Relaxed structures: Li2HfZr3N6

Hydrostatic pressure was applied to Li2HfZr3N6. The atoms and the lattice relaxed at each pressure.

Li2HfZr3N6 (Cm), relaxed in HSE06 (VASP):
{"group": "Cm", "cell": {"a": 16.439, "b": 3.232, "c": 5.601, "beta": 109.84}, "sites": [["Hf", "2a", 0.1587, 0.5, 0.326], ["Li", "2a", 0.0017, 0, 0.0069], ["Li", "2a", 0.4989, 0, 0.4933], ["N", "2a", 0.0947, 0.5, 0.932], ["N", "2a", 0.0951, 0, 0.4257], ["N", "2a", 0.2494, 0, 0.2516], ["N", "2a", 0.2495, 0.5, 0.7473], ["N", "2a", 0.4054, 0, 0.0727], ["N", "2a", 0.4057, 0.5, 0.5707], ["Zr", "2a", 0.1565, 0, 0.8231], ["Zr", "2a", 0.3417, 0.5, 0.175], ["Zr", "2a", 0.3426, 0, 0.6757]]}

Li2HfZr3N6 (Cm), relaxed in PBEsol (Quantum ESPRESSO):
{"group": "Cm", "cell": {"a": 16.369, "b": 3.227, "c": 5.589, "beta": 109.95}, "sites": [["Hf", "2a", 0.1588, 0.5, 0.326], ["Li", "2a", 0.0011, 0, 0.0045], ["Li", "2a", 0.4995, 0, 0.4959], ["N", "2a", 0.0936, 0.5, 0.9292], ["N", "2a", 0.0939, 0, 0.4252], ["N", "2a", 0.2495, 0, 0.2515], ["N", "2a", 0.2496, 0.5, 0.7476], ["N", "2a", 0.4064, 0, 0.0739], ["N", "2a", 0.4067, 0.5, 0.5723], ["Zr", "2a", 0.1567, 0, 0.8229], ["Zr", "2a", 0.3418, 0.5, 0.1751], ["Zr", "2a", 0.3426, 0, 0.6759]]}

Li2HfZr3N6 (Cm), at 2 GPa, relaxed in HSE06 (VASP):
{"group": "Cm", "cell": {"a": 16.311, "b": 3.222, "c": 5.584, "beta": 109.97}, "sites": [["Hf", "2a", 0.1581, 0.5, 0.3254], ["Li", "2a", 0.0013, 0, 0.0058], ["Li", "2a", 0.4992, 0, 0.4936], ["N", "2a", 0.0936, 0.5, 0.9307], ["N", "2a", 0.094, 0, 0.4246], ["N", "2a", 0.2494, 0, 0.2517], ["N", "2a", 0.2495, 0.5, 0.7475], ["N", "2a", 0.4066, 0, 0.074], ["N", "2a", 0.4069, 0.5, 0.5722], ["Zr", "2a", 0.156, 0, 0.8226], ["Zr", "2a", 0.3423, 0.5, 0.1757], ["Zr", "2a", 0.3431, 0, 0.6764]]}

Li2HfZr3N6 (Cm), at 2 GPa, relaxed in PBEsol (Quantum ESPRESSO):
{"group": "Cm", "cell": {"a": 16.238, "b": 3.217, "c": 5.572, "beta": 110.05}, "sites": [["Hf", "2a", 0.1583, 0.5, 0.3255], ["Li", "2a", 0.001, 0, 0.0044], ["Li", "2a", 0.4995, 0, 0.4959], ["N", "2a", 0.0925, 0.5, 0.9282], ["N", "2a", 0.0927, 0, 0.4242], ["N", "2a", 0.2495, 0, 0.2515], ["N", "2a", 0.2497, 0.5, 0.7477], ["N", "2a", 0.4075, 0, 0.0749], ["N", "2a", 0.4078, 0.5, 0.5734], ["Zr", "2a", 0.1562, 0, 0.8225], ["Zr", "2a", 0.3423, 0.5, 0.1755], ["Zr", "2a", 0.3431, 0, 0.6764]]}

Li2HfZr3N6 (Cm), at 2 GPa, relaxed in r2SCAN (VASP):
{"group": "Cm", "cell": {"a": 16.349, "b": 3.232, "c": 5.6, "beta": 110.0}, "sites": [["Hf", "2a", 0.158, 0.5, 0.3254], ["Li", "2a", 0.0016, 0, 0.0053], ["Li", "2a", 0.499, 0, 0.494], ["N", "2a", 0.093, 0.5, 0.9306], ["N", "2a", 0.0936, 0, 0.4235], ["N", "2a", 0.2492, 0, 0.2519], ["N", "2a", 0.2494, 0.5, 0.747], ["N", "2a", 0.4072, 0, 0.0749], ["N", "2a", 0.4076, 0.5, 0.5729], ["Zr", "2a", 0.1558, 0, 0.8223], ["Zr", "2a", 0.3424, 0.5, 0.1758], ["Zr", "2a", 0.3433, 0, 0.6766]]}

Li2HfZr3N6 (Cm), at 4 GPa, relaxed in HSE06 (VASP):
{"group": "Cm", "cell": {"a": 16.191, "b": 3.213, "c": 5.568, "beta": 110.07}, "sites": [["Hf", "2a", 0.1577, 0.5, 0.3249], ["Li", "2a", 0.0014, 0, 0.0063], ["Li", "2a", 0.4992, 0, 0.4939], ["N", "2a", 0.0925, 0.5, 0.9296], ["N", "2a", 0.093, 0, 0.4235], ["N", "2a", 0.2493, 0, 0.2515], ["N", "2a", 0.2495, 0.5, 0.7474], ["N", "2a", 0.4076, 0, 0.075], ["N", "2a", 0.4079, 0.5, 0.5731], ["Zr", "2a", 0.1556, 0, 0.822], ["Zr", "2a", 0.3427, 0.5, 0.176], ["Zr", "2a", 0.3436, 0, 0.6768]]}

Li2HfZr3N6 (Cm), at 4 GPa, relaxed in PBEsol (Quantum ESPRESSO):
{"group": "Cm", "cell": {"a": 16.119, "b": 3.208, "c": 5.556, "beta": 110.15}, "sites": [["Hf", "2a", 0.1578, 0.5, 0.325], ["Li", "2a", 0.0009, 0, 0.0042], ["Li", "2a", 0.4995, 0, 0.4961], ["N", "2a", 0.0914, 0.5, 0.927], ["N", "2a", 0.0917, 0, 0.4231], ["N", "2a", 0.2495, 0, 0.2514], ["N", "2a", 0.2497, 0.5, 0.7477], ["N", "2a", 0.4085, 0, 0.076], ["N", "2a", 0.4089, 0.5, 0.5745], ["Zr", "2a", 0.1557, 0, 0.822], ["Zr", "2a", 0.3427, 0.5, 0.176], ["Zr", "2a", 0.3436, 0, 0.6769]]}

Li2HfZr3N6 (Cm), at 4 GPa, relaxed in r2SCAN (VASP):
{"group": "Cm", "cell": {"a": 16.23, "b": 3.223, "c": 5.584, "beta": 110.09}, "sites": [["Hf", "2a", 0.1575, 0.5, 0.3247], ["Li", "2a", 0.0012, 0, 0.0045], ["Li", "2a", 0.4993, 0, 0.4957], ["N", "2a", 0.0919, 0.5, 0.9293], ["N", "2a", 0.0926, 0, 0.4226], ["N", "2a", 0.2492, 0, 0.2517], ["N", "2a", 0.2494, 0.5, 0.7469], ["N", "2a", 0.4082, 0, 0.0757], ["N", "2a", 0.4087, 0.5, 0.5741], ["Zr", "2a", 0.1554, 0, 0.8218], ["Zr", "2a", 0.3429, 0.5, 0.1762], ["Zr", "2a", 0.3437, 0, 0.6769]]}

Li2HfZr3N6 (Cm), at 6 GPa, relaxed in HSE06 (VASP):
{"group": "Cm", "cell": {"a": 16.08, "b": 3.205, "c": 5.554, "beta": 110.16}, "sites": [["Hf", "2a", 0.1573, 0.5, 0.3244], ["Li", "2a", 0.0013, 0, 0.0062], ["Li", "2a", 0.4993, 0, 0.4942], ["N", "2a", 0.0916, 0.5, 0.9285], ["N", "2a", 0.092, 0, 0.4225], ["N", "2a", 0.2493, 0, 0.2514], ["N", "2a", 0.2495, 0.5, 0.7474], ["N", "2a", 0.4085, 0, 0.0759], ["N", "2a", 0.4089, 0.5, 0.5742], ["Zr", "2a", 0.1551, 0, 0.8216], ["Zr", "2a", 0.3431, 0.5, 0.1764], ["Zr", "2a", 0.3441, 0, 0.6772]]}

Li2HfZr3N6 (Cm), at 6 GPa, relaxed in PBEsol (Quantum ESPRESSO):
{"group": "Cm", "cell": {"a": 16.007, "b": 3.199, "c": 5.541, "beta": 110.24}, "sites": [["Hf", "2a", 0.1574, 0.5, 0.3245], ["Li", "2a", 0.0008, 0, 0.004], ["Li", "2a", 0.4996, 0, 0.4964], ["N", "2a", 0.0904, 0.5, 0.926], ["N", "2a", 0.0908, 0, 0.4221], ["N", "2a", 0.2495, 0, 0.2514], ["N", "2a", 0.2497, 0.5, 0.7478], ["N", "2a", 0.4095, 0, 0.077], ["N", "2a", 0.4099, 0.5, 0.5756], ["Zr", "2a", 0.1553, 0, 0.8216], ["Zr", "2a", 0.3432, 0.5, 0.1764], ["Zr", "2a", 0.344, 0, 0.6773]]}

Li2HfZr3N6 (Cm), at 6 GPa, relaxed in r2SCAN (VASP):
{"group": "Cm", "cell": {"a": 16.123, "b": 3.215, "c": 5.569, "beta": 110.19}, "sites": [["Hf", "2a", 0.157, 0.5, 0.324], ["Li", "2a", 0.0009, 0, 0.0033], ["Li", "2a", 0.4994, 0, 0.4977], ["N", "2a", 0.091, 0.5, 0.928], ["N", "2a", 0.0917, 0, 0.4216], ["N", "2a", 0.2492, 0, 0.2516], ["N", "2a", 0.2494, 0.5, 0.7469], ["N", "2a", 0.4091, 0, 0.0765], ["N", "2a", 0.4097, 0.5, 0.5752], ["Zr", "2a", 0.1551, 0, 0.8214], ["Zr", "2a", 0.3434, 0.5, 0.1767], ["Zr", "2a", 0.344, 0, 0.6772]]}
